Relaxed surfaces of MgNi2Si2 (I4/mmm)

Miller indices refer to the conventional cell with roughly a = 3.8 Å, c = 9.7 Å. A slab's termination, or an adsorbate's site, needn't be the most stable one. Unless it was free, the lattice is the bulk crystal's, which may come from another functional.

A (103) slab (3 Mg, 6 Ni and 6 Si atoms), relaxed in RPBE:
15
Lattice="3.8929 0 0 -1.9464 7.5586 0 0 0 20.4996" pbc="T T F"
Si 0.002 6.875 7.378
Ni 1.947 1.602 7.51
Mg 1.947 4.647 8.038
Si 0.001 2.461 8.087
Ni 0.001 0.076 8.284
Ni 0 6.071 9.542
Si 0 3.798 10.043
Mg 1.946 1.544 10.25
Si 1.946 6.848 10.457
Ni 1.947 4.575 10.957
Ni -0.001 3.012 12.216
Si -0.001 0.627 12.413
Mg 0 5.999 12.462
Ni 1.946 1.486 12.99
Si 1.945 3.771 13.122

A (103) slab with CO added as an adsorbate (1 C, 6 Mg, 12 Ni, 1 O and 12 Si atoms), relaxed in RPBE with the first 16 atoms held:
32
Lattice="7.7858 0 0 -1.9464 7.5586 0 0 0 20.4996" pbc="T T F"
Si 0.002 6.875 6.128
Si 3.894 6.875 6.128
Ni 1.947 1.602 6.26
Ni 5.84 1.602 6.26
Si 0.001 2.461 6.837
Si 3.894 2.461 6.837
Mg 1.947 4.647 6.788
Mg 5.84 4.647 6.788
Ni 0.001 0.076 7.034
Ni 3.894 0.076 7.034
Ni 0 6.071 8.292
Ni 3.893 6.071 8.292
Si 0 3.798 8.793
Si 3.893 3.798 8.793
Mg 1.946 1.544 9
Mg 5.839 1.544 9
Si 1.95 6.863 9.211
Si 5.837 6.851 9.209
Ni 1.945 4.59 9.688
Ni 5.841 4.57 9.708
Ni -0.019 2.995 10.953
Ni 3.92 2.993 10.957
Si -0.035 0.645 11.156
Si 3.932 0.643 11.166
Mg 0.001 6.023 11.212
Mg 3.893 5.965 11.209
Ni 1.948 1.465 11.694
Si 1.949 3.738 11.831
Si 5.847 3.773 11.878
Ni 5.844 1.442 12.081
C 5.849 1.216 13.875
O 5.852 1.042 15.02
